Relaxed structures from a DFT study of one Co atom on free-standing pristine monolayer 1H-WSe2, at 6% biaxial tension

They can include metastable forms and reference structures, such as a clean host or a free molecule. Learned potentials proposed many of the starting structures, and made any amorphous part.

A slab (1 Co, 54 Se and 27 W atoms, net moment 1 μB), relaxed in r2SCAN+rVV10:
82
Lattice="15.7371 9.0858 0 -15.7371 9.0858 0 0 0 17" pbc="T T F"
Se -7.008 4.047 6.542
Se 7.006 4.047 6.542
Se -8.753 7.074 6.547
Se -5.255 7.073 6.537
Se -1.751 7.056 6.548
Se 1.748 7.056 6.548
Se 5.253 7.072 6.537
Se 8.751 7.074 6.548
Se -6.988 10.099 6.537
Se -3.5 10.086 6.537
Se -0.001 10.08 6.541
Se 3.498 10.086 6.537
Se 6.986 10.099 6.538
Se -5.236 13.129 6.549
Se -1.756 13.105 6.549
Se 1.754 13.105 6.549
Se 5.234 13.128 6.549
Se -1.748 1.01 6.64
Se 1.745 1.01 6.64
Se -0.001 4.019 6.589
Se -3.509 4.053 6.551
Se 3.507 4.052 6.551
Se -12.258 7.076 6.592
Se 12.256 7.076 6.593
Se -10.476 10.099 6.551
Se 10.474 10.099 6.552
Se -0.001 16.152 6.642
W -8.751 5.054 8.144
W -5.263 5.064 8.142
W 5.261 5.064 8.143
W 8.749 5.054 8.144
W -6.997 8.082 8.139
W -3.504 8.072 8.139
W -0.001 8.068 8.143
W 3.501 8.072 8.139
W 6.995 8.082 8.139
W -8.724 11.113 8.142
W -5.243 11.102 8.139
W -1.754 11.083 8.142
W 1.752 11.083 8.142
W 5.241 11.102 8.139
W 8.722 11.114 8.142
W -0.002 2.041 8.229
W -3.557 2.055 8.159
W 3.555 2.055 8.16
W -1.758 5.053 8.161
W 1.755 5.053 8.161
W -13.973 8.068 8.228
W -10.482 8.081 8.162
W 10.48 8.082 8.163
W 13.972 8.069 8.23
W -3.495 14.12 8.163
W -0.001 14.057 8.158
W 3.493 14.12 8.162
Se -7.009 4.048 9.741
Se 7.007 4.047 9.741
Se -8.734 7.068 9.747
Se -5.256 7.077 9.74
Se -1.756 7.075 9.746
Se 1.753 7.075 9.746
Se 5.253 7.077 9.74
Se 8.732 7.068 9.748
Se -6.984 10.098 9.74
Se -3.503 10.083 9.74
Se -0.001 10.078 9.741
Se 3.501 10.083 9.74
Se 6.982 10.098 9.74
Se -5.251 13.114 9.746
Se 5.248 13.114 9.746
Se -1.889 1.093 9.836
Se 1.885 1.091 9.833
Se -3.533 4.077 9.753
Se -0.001 4.078 9.782
Se 3.53 4.076 9.753
Se -12.208 7.047 9.78
Se 12.206 7.047 9.781
Se -10.444 10.107 9.753
Se 10.441 10.108 9.753
Se -1.764 13.073 9.755
Se 1.762 13.073 9.755
Se 0 15.987 9.833
Co -0.002 18.168 10.463

A slab (1 Co, 54 Se and 27 W atoms, net moment 1 μB), relaxed in r2SCAN+rVV10:
82
Lattice="15.7371 9.0858 0 -15.7371 9.0858 0 0 0 17" pbc="T T F"
Se -1.724 1 6.442
Se -6.981 4.032 6.382
Se -3.491 4.034 6.392
Se 0.021 4.021 6.442
Se 3.532 4.035 6.391
Se -8.733 7.06 6.382
Se -5.235 7.057 6.382
Se -1.736 7.05 6.39
Se 1.777 7.051 6.388
Se 5.275 7.057 6.382
Se 8.772 7.06 6.381
Se -13.973 10.085 6.442
Se -10.471 10.092 6.39
Se -6.974 10.085 6.375
Se -3.479 10.083 6.375
Se 0.021 10.072 6.381
Se 3.519 10.083 6.375
Se 7.014 10.085 6.375
Se 10.51 10.092 6.388
Se -8.715 13.118 6.382
Se -5.224 13.11 6.375
Se -1.726 13.102 6.382
Se 1.766 13.103 6.382
Se 5.265 13.11 6.375
Se -3.47 16.135 6.39
Se 0.021 16.123 6.392
Se 3.51 16.134 6.388
W -3.51 2.035 8.003
W 0.021 2.007 8.029
W -5.239 5.044 7.99
W -1.769 5.046 8.003
W 1.81 5.05 8.003
W 5.28 5.043 7.989
W -10.477 8.065 7.985
W -6.981 8.07 7.978
W -3.488 8.073 7.979
W 0.023 8.058 7.985
W 3.527 8.072 7.979
W 7.02 8.069 7.977
W 10.515 8.069 7.985
W -12.19 11.122 8.003
W -8.71 11.097 7.979
W -5.226 11.092 7.974
W -1.73 11.084 7.978
W 1.771 11.085 7.978
W 5.266 11.093 7.974
W 8.751 11.097 7.979
W -6.966 14.124 7.978
W -3.479 14.107 7.979
W 0.02 14.105 7.989
W 3.519 14.109 7.979
W 7.007 14.123 7.978
W -1.717 17.109 8.003
W 1.76 17.107 8.003
Se -3.508 4.043 9.603
Se 3.548 4.044 9.602
Se 0.021 4.147 9.634
Se -8.727 7.056 9.577
Se -5.238 7.067 9.58
Se -1.747 7.078 9.584
Se 1.788 7.079 9.586
Se 5.278 7.067 9.58
Se 8.766 7.057 9.577
Se -13.864 10.023 9.634
Se 13.904 10.022 9.634
Se -10.442 10.087 9.584
Se -6.968 10.086 9.577
Se -3.482 10.087 9.577
Se 0.021 10.079 9.577
Se 3.523 10.087 9.577
Se 7.008 10.085 9.577
Se 10.481 10.087 9.586
Se -8.705 13.116 9.58
Se -5.226 13.105 9.577
Se -1.733 13.094 9.58
Se 1.773 13.095 9.58
Se 5.267 13.105 9.577
Se 8.746 13.116 9.58
Se -3.488 16.112 9.583
Se 0.02 16.105 9.602
Se 3.529 16.112 9.586
Co 0.02 2.006 10.626

A slab (1 Co, 54 Se and 27 W atoms, net moment 3 μB), relaxed in r2SCAN+rVV10:
82
Lattice="15.7371 9.0858 0 -15.7371 9.0858 0 0 0 17" pbc="T T F"
Se -13.857 10.159 6.822
Se 13.855 10.158 6.822
Se -0.003 16.012 6.819
Se -3.514 4.079 6.941
Se 3.512 4.079 6.941
Se -0.001 4.212 6.866
Se -12.084 6.977 6.864
Se 12.081 6.976 6.864
Se -10.447 10.089 6.942
Se 10.445 10.089 6.942
Se -1.777 13.09 6.94
Se 1.775 13.09 6.94
Se -6.988 4.034 6.959
Se 6.986 4.034 6.959
Se -8.698 7.053 6.957
Se -5.24 7.077 6.958
Se -1.759 7.111 6.957
Se 1.757 7.111 6.957
Se 5.237 7.077 6.958
Se 8.696 7.053 6.957
Se -6.989 10.084 6.958
Se -3.51 10.096 6.958
Se -0.001 10.103 6.958
Se 3.508 10.096 6.958
Se 6.987 10.085 6.958
Se -5.282 13.092 6.957
Se 5.279 13.092 6.957
Co -0.001 0.004 7.796
W -0.001 2.27 8.447
W 13.764 7.95 8.442
W -13.766 7.95 8.442
W -3.552 2.051 8.521
W 3.55 2.051 8.521
W -1.744 5.088 8.543
W 1.742 5.088 8.543
W -10.458 8.05 8.543
W 10.456 8.049 8.543
W -3.538 14.118 8.542
W -0.001 14.075 8.518
W 3.535 14.118 8.542
W -8.723 5.036 8.561
W 8.721 5.036 8.561
W -5.244 5.062 8.558
W 5.242 5.062 8.558
W -6.977 8.075 8.566
W -3.505 8.092 8.566
W -0.001 8.099 8.561
W 3.503 8.093 8.566
W 6.974 8.075 8.566
W -8.731 11.096 8.558
W -5.257 11.09 8.566
W -1.763 11.1 8.557
W 1.761 11.1 8.557
W 5.254 11.09 8.566
W 8.729 11.096 8.558
Se 1.753 1.011 10.001
Se 13.983 10.096 10
Se -0.001 16.155 9.994
Se -3.497 4.042 10.144
Se 3.495 4.042 10.144
Se -10.489 10.092 10.143
Se 10.487 10.092 10.143
Se -1.753 13.125 10.142
Se 1.751 13.125 10.142
Se -6.984 4.031 10.162
Se 6.981 4.031 10.162
Se -0.001 4.125 10.181
Se -12.164 7.023 10.179
Se 12.161 7.023 10.179
Se -8.72 7.058 10.16
Se -5.239 7.069 10.171
Se -1.753 7.09 10.16
Se 1.751 7.09 10.16
Se 5.237 7.069 10.171
Se 8.718 7.058 10.16
Se -6.996 10.088 10.172
Se -3.503 10.101 10.171
Se -0.001 10.109 10.161
Se 3.5 10.101 10.171
Se 6.994 10.088 10.172
Se -5.265 13.109 10.16
Se 5.263 13.109 10.16

A slab (1 Co, 54 Se and 27 W atoms, net moment 3 μB), relaxed in r2SCAN+rVV10:
82
Lattice="15.7371 9.0858 0 -15.7371 9.0858 0 0 0 17" pbc="T T F"
Se -6.984 4.031 6.84
Se 6.981 4.032 6.84
Se -0.001 4.126 6.821
Se -12.164 7.023 6.821
Se 12.162 7.022 6.821
Se -8.721 7.058 6.841
Se -5.239 7.068 6.831
Se -1.754 7.09 6.842
Se 1.751 7.091 6.841
Se 5.237 7.069 6.83
Se 8.718 7.058 6.841
Se -6.997 10.088 6.83
Se -3.503 10.1 6.83
Se -0.001 10.109 6.84
Se 3.501 10.101 6.831
Se 6.995 10.088 6.83
Se -5.266 13.108 6.841
Se 5.263 13.109 6.842
Se -3.497 4.042 6.858
Se 3.495 4.043 6.858
Se -10.489 10.092 6.858
Se 10.487 10.092 6.859
Se -1.753 13.124 6.859
Se 1.751 13.124 6.859
Se -1.752 1.01 7.002
Se 1.752 1.012 7
Se -0.001 16.152 7.003
W -8.724 5.036 8.441
W 8.721 5.036 8.441
W -5.244 5.062 8.444
W 5.243 5.063 8.444
W -6.977 8.075 8.436
W -3.506 8.093 8.436
W -0.001 8.099 8.441
W 3.503 8.093 8.436
W 6.975 8.075 8.436
W -8.731 11.096 8.444
W -5.257 11.09 8.436
W -1.764 11.099 8.444
W 1.761 11.1 8.444
W 5.255 11.09 8.436
W 8.729 11.095 8.444
W -3.551 2.05 8.48
W 3.55 2.051 8.48
W -1.744 5.088 8.458
W 1.742 5.089 8.458
W 10.457 8.05 8.458
W -10.459 8.05 8.458
W -3.538 14.118 8.458
W -0.001 14.073 8.481
W 3.535 14.118 8.459
W 0 2.272 8.555
W 13.766 7.949 8.557
W -13.768 7.951 8.556
Co 0.001 0.003 9.207
Se -6.989 4.034 10.043
Se 6.986 4.034 10.043
Se -8.699 7.053 10.045
Se -5.24 7.077 10.044
Se -1.76 7.111 10.045
Se 1.758 7.112 10.045
Se 5.238 7.077 10.043
Se 8.697 7.053 10.044
Se -6.989 10.085 10.043
Se -3.51 10.096 10.044
Se -0.001 10.103 10.043
Se 3.508 10.096 10.044
Se 6.987 10.085 10.044
Se -5.281 13.092 10.044
Se 5.279 13.093 10.045
Se -3.514 4.079 10.06
Se 3.513 4.08 10.06
Se -0.001 4.215 10.135
Se -12.086 6.978 10.136
Se 12.082 6.977 10.136
Se -10.448 10.089 10.06
Se 10.446 10.088 10.06
Se -1.778 13.09 10.06
Se 1.775 13.09 10.061
Se -13.861 10.167 10.178
Se 13.859 10.161 10.178
Se -0.005 16.01 10.179

A slab (1 Co, 54 Se and 27 W atoms, net moment 1 μB), relaxed in r2SCAN+rVV10:
82
Lattice="15.7371 9.0858 0 -15.7371 9.0858 0 0 0 17" pbc="T T F"
Se -1.764 1.017 6.39
Se -7.006 4.044 6.378
Se -3.508 4.041 6.378
Se -0.009 4.033 6.387
Se 3.504 4.034 6.385
Se -8.745 7.076 6.387
Se -5.247 7.069 6.372
Se -1.751 7.065 6.372
Se 1.748 7.055 6.378
Se 5.246 7.066 6.372
Se 8.742 7.069 6.372
Se 12.238 7.076 6.385
Se -13.989 10.088 6.437
Se -10.479 10.104 6.39
Se -6.988 10.103 6.378
Se -3.496 10.094 6.372
Se 0.002 10.085 6.379
Se 3.493 10.086 6.38
Se 6.991 10.094 6.372
Se 10.483 10.103 6.378
Se -8.734 13.126 6.378
Se -5.236 13.131 6.378
Se -1.741 13.12 6.388
Se 1.748 13.108 6.391
Se 5.237 13.119 6.385
Se 0.005 16.157 6.438
Se 3.489 16.155 6.438
W -3.513 2.028 7.986
W -0.037 2.027 8
W 1.75 5.042 7.982
W -5.254 5.054 7.974
W -1.762 5.055 7.976
W 5.255 5.054 7.976
W 8.748 5.053 7.974
W -13.99 8.077 8.028
W -10.467 8.104 8
W -6.983 8.083 7.976
W -3.498 8.076 7.971
W -0.002 8.067 7.975
W 3.498 8.068 7.975
W 6.993 8.076 7.971
W 10.48 8.082 7.976
W 13.958 8.102 8
W -12.204 11.118 8
W -8.729 11.113 7.986
W -5.238 11.109 7.974
W -1.75 11.091 7.977
W 1.747 11.088 7.987
W 5.245 11.093 7.977
W 8.734 11.108 7.974
W -3.495 14.139 7.981
W 0.01 14.098 8.001
W 3.489 14.094 8.001
W 6.987 14.134 7.982
Se -1.78 1.026 9.598
Se 1.748 1.13 9.633
Se -7 4.04 9.574
Se -3.512 4.051 9.577
Se -0.02 4.061 9.58
Se 3.515 4.062 9.582
Se 7.007 4.05 9.577
Se -12.137 7.007 9.633
Se -8.715 7.071 9.58
Se -5.242 7.07 9.574
Se -1.755 7.069 9.574
Se 1.748 7.061 9.575
Se 5.25 7.07 9.574
Se 8.736 7.07 9.573
Se 12.209 7.071 9.582
Se -10.463 10.113 9.598
Se -6.978 10.101 9.577
Se -3.498 10.089 9.574
Se -0.005 10.077 9.578
Se 3.5 10.078 9.578
Se 6.994 10.089 9.574
Se 10.473 10.101 9.577
Se -5.243 13.127 9.574
Se -1.76 13.097 9.58
Se 1.748 13.09 9.599
Se 5.256 13.096 9.583
Se -0.106 16.093 9.634
Co -13.99 8.077 10.628

A slab (54 Se and 27 W atoms), relaxed in r2SCAN+rVV10:
81
Lattice="15.7371 9.0858 0 -15.7371 9.0858 0 0 0 17" pbc="T T F"
Se -1.749 1.01 6.899
Se 1.747 1.009 6.899
Se -6.995 4.038 6.898
Se -3.498 4.038 6.898
Se -0.002 4.038 6.899
Se 3.496 4.038 6.898
Se 6.993 4.038 6.898
Se -12.241 7.066 6.899
Se -8.744 7.067 6.899
Se -5.247 7.067 6.898
Se -1.75 7.067 6.898
Se 1.747 7.066 6.899
Se 5.244 7.067 6.898
Se 8.742 7.067 6.898
Se 12.239 7.067 6.899
Se -10.493 10.095 6.898
Se -6.996 10.095 6.898
Se -3.498 10.096 6.898
Se -0.001 10.096 6.898
Se 3.496 10.095 6.898
Se 6.993 10.095 6.898
Se 10.491 10.095 6.898
Se -5.247 13.124 6.898
Se -1.749 13.125 6.899
Se 1.747 13.124 6.899
Se 5.245 13.124 6.898
Se 0 16.154 6.9
W -3.498 2.019 8.499
W -0.001 2.019 8.501
W 3.496 2.019 8.5
W -8.744 5.047 8.499
W -5.247 5.048 8.499
W -1.75 5.048 8.499
W 1.747 5.048 8.5
W 5.245 5.048 8.499
W 8.742 5.047 8.499
W -13.989 8.076 8.501
W -10.492 8.076 8.5
W -6.995 8.076 8.499
W -3.498 8.076 8.499
W -0.001 8.076 8.499
W 3.496 8.076 8.499
W 6.993 8.076 8.499
W 10.49 8.076 8.499
W 13.987 8.076 8.5
W -8.744 11.105 8.499
W -5.247 11.105 8.499
W -1.749 11.105 8.499
W 1.747 11.105 8.5
W 5.245 11.105 8.499
W 8.742 11.105 8.499
W -3.498 14.133 8.499
W -0.001 14.135 8.5
W 3.496 14.133 8.5
Se 1.749 1.008 10.101
Se -6.995 4.038 10.1
Se -3.498 4.038 10.101
Se -0.001 4.038 10.101
Se 3.496 4.038 10.101
Se 6.993 4.038 10.1
Se -12.24 7.066 10.101
Se -8.744 7.066 10.1
Se -5.247 7.067 10.1
Se -1.75 7.067 10.1
Se 1.747 7.067 10.101
Se 5.244 7.067 10.1
Se 8.742 7.067 10.1
Se 12.239 7.067 10.101
Se -10.492 10.095 10.101
Se -6.995 10.095 10.1
Se -3.498 10.096 10.1
Se -0.001 10.096 10.101
Se 3.496 10.095 10.1
Se 6.993 10.095 10.1
Se 10.49 10.095 10.1
Se 13.987 10.094 10.101
Se -5.247 13.124 10.1
Se -1.75 13.124 10.1
Se 1.747 13.124 10.101
Se 5.245 13.123 10.101
Se 0 16.153 10.102
